Relaxed point defects in Ge4Se3S (Pm)

Each is one defect in a periodic cell, named by the atoms that it adds and removes. Nearby atoms may have rearranged, and its site needn't be the most stable one. Unless it was free, the lattice is the bulk crystal's, which may come from another functional.

One interstitial H atom (Ge24HS6Se18, charge +1), loosely relaxed in r2SCAN+rVV10:
49
Lattice="0.0254 -3.7514 -9.0539 0 -11.2541 0 -10.8318 0 -4.494" pbc="T T T"
S -9.118 -13.066 -11.485
S -9.127 -9.326 -11.488
S -9.238 -5.577 -11.517
H -6.046 -5.576 -11.446
Ge -6.783 -13.038 -10.906
Ge -6.801 -9.334 -10.891
Ge -7.247 -5.548 -10.509
Ge -1.228 -13.141 -9.551
Ge -1.233 -5.629 -9.555
Ge -1.226 -9.39 -9.548
Se -7.089 -11.191 -9.175
Se -7.147 -7.459 -9.107
Se -7.148 -3.63 -9.114
Se -3.707 -13.172 -9.038
Se -3.698 -9.409 -9.041
Se -3.707 -5.661 -9.043
Ge -9.538 -11.193 -8.425
Ge -9.667 -7.464 -8.297
Ge -9.669 -3.669 -8.312
Ge -4.037 -11.293 -7.361
Ge -4.031 -7.539 -7.357
Ge -4.042 -3.798 -7.358
S -9.118 -1.789 -6.852
Se -1.532 -11.264 -6.777
S -9.123 -9.346 -6.84
Se -1.539 -7.519 -6.774
S -9.146 -5.569 -6.81
Se -1.542 -3.765 -6.77
Ge -6.742 -9.306 -6.305
Ge -6.755 -5.546 -6.301
Ge -6.755 -1.788 -6.297
Ge -1.178 -13.134 -5.099
Ge -1.174 -9.388 -5.097
Ge -1.198 -5.636 -5.094
Se -6.995 -11.179 -4.589
Se -7.006 -7.428 -4.605
Se -7.024 -3.67 -4.6
Se -3.637 -9.411 -4.51
Se -3.656 -5.663 -4.513
Se -3.637 -1.911 -4.514
Ge -9.486 -3.78 -4.051
Ge -9.471 -11.11 -4.035
Ge -9.481 -7.44 -4
Ge -3.985 -11.285 -2.835
Ge -4.01 -7.543 -2.842
Ge -3.999 -3.795 -2.843
Se -1.527 -11.261 -2.201
Se -1.53 -7.518 -2.196
Se -1.524 -3.771 -2.202

One interstitial H atom (Ge24HS6Se18, charge -1), relaxed in r2SCAN+rVV10:
49
Lattice="0.0254 -3.7514 -9.0539 0 -11.2541 0 -10.8318 0 -4.494" pbc="T T T"
Ge -9.429 -11.233 -12.927
Ge -9.446 -7.468 -12.909
H -6.816 -3.744 -11.595
S -9.102 -13.174 -11.428
S -9.077 -9.345 -11.355
S -9.088 -5.538 -11.43
Ge -6.784 -13.393 -10.854
Ge -6.757 -5.334 -10.827
Ge -6.775 -9.327 -10.617
Ge -1.22 -13.134 -9.545
Ge -1.243 -9.399 -9.546
Ge -1.221 -5.661 -9.53
Se -3.709 -13.19 -8.998
Se -7.137 -11.204 -8.982
Se -3.732 -9.433 -8.997
Se -7.089 -7.447 -8.956
Se -3.708 -5.672 -8.993
Se -7.088 -3.728 -8.889
Ge -9.548 -7.439 -8.455
Ge -9.576 -11.218 -8.446
Ge -9.569 -3.741 -8.387
Ge -4.091 -11.325 -7.322
Ge -4.115 -7.555 -7.331
Ge -4.092 -3.812 -7.316
S -9.339 -9.3 -6.899
S -9.256 -1.866 -6.858
S -9.252 -5.605 -6.821
Se -1.59 -11.282 -6.715
Se -1.615 -7.52 -6.709
Se -1.594 -3.785 -6.703
Ge -6.96 -9.295 -6.64
Ge -6.893 -1.826 -6.386
Ge -6.887 -5.594 -6.292
Ge -1.245 -9.389 -5.036
Ge -1.279 -5.648 -5.004
Ge -1.245 -1.901 -5.032
Se -7.163 -11.13 -4.861
Se -7.084 -7.511 -4.657
Se -7.081 -3.68 -4.596
Se -3.719 -9.434 -4.468
Se -3.767 -5.671 -4.46
Se -3.729 -1.921 -4.467
Ge -9.539 -11.237 -3.977
Ge -4.025 -11.308 -2.789
Ge -4.156 -7.565 -2.789
Ge -4.146 -3.801 -2.783
Se -1.564 -11.285 -2.175
Se -1.649 -7.522 -2.174
Se -1.633 -3.781 -2.173

One interstitial H atom (Ge24HS6Se18, atomic moments summing to 0.5 μB), loosely relaxed in r2SCAN+rVV10:
49
Lattice="0.0254 -3.7514 -9.0539 0 -11.2541 0 -10.8318 0 -4.494" pbc="T T T"
Ge -9.504 -7.478 -12.95
Ge -9.497 -14.977 -12.95
Ge -9.494 -11.234 -12.946
S -9.163 -13.098 -11.373
S -9.167 -9.349 -11.384
S -9.18 -5.6 -11.393
Ge -6.824 -13.094 -10.818
Ge -6.832 -9.339 -10.785
Ge -6.844 -5.604 -10.816
Ge -1.259 -9.389 -9.496
Ge -1.248 -13.09 -9.402
Ge -1.262 -5.716 -9.428
Se -7.07 -11.218 -9.082
Se -7.101 -7.46 -9.076
Se -3.786 -5.661 -9.052
Se -7.111 -3.716 -9.108
Se -3.756 -13.171 -9.025
Se -3.771 -9.414 -9.038
Ge -9.51 -11.221 -8.389
Ge -9.534 -7.477 -8.375
Ge -9.552 -3.718 -8.387
Ge -4.168 -11.295 -7.367
Ge -4.151 -7.533 -7.359
Ge -4.167 -3.803 -7.356
Se -1.614 -11.284 -6.761
S -9.152 -9.345 -6.821
S -9.168 -5.595 -6.843
S -9.164 -1.842 -6.835
Se -1.621 -7.503 -6.742
Se -1.639 -3.807 -6.735
Ge -6.814 -9.351 -6.271
Ge -6.822 -5.599 -6.265
Ge -6.817 -1.84 -6.296
Ge -1.148 -13.167 -5.115
Ge -1.149 -9.382 -5.127
Ge -1.222 -5.638 -5.026
Se -7.071 -11.225 -4.562
Se -7.084 -3.71 -4.57
Se -3.689 -9.36 -4.515
Se -7.07 -7.468 -4.543
Se -3.691 -1.971 -4.517
Se -3.701 -5.657 -4.435
Ge -3.626 -11.293 -3.088
Ge -4.063 -7.51 -2.723
Ge -4.075 -3.814 -2.717
H -4.884 -11.3 -2.205
Se -1.579 -3.776 -2.153
Se -1.578 -7.543 -2.12
Se -1.443 -11.288 -2.049
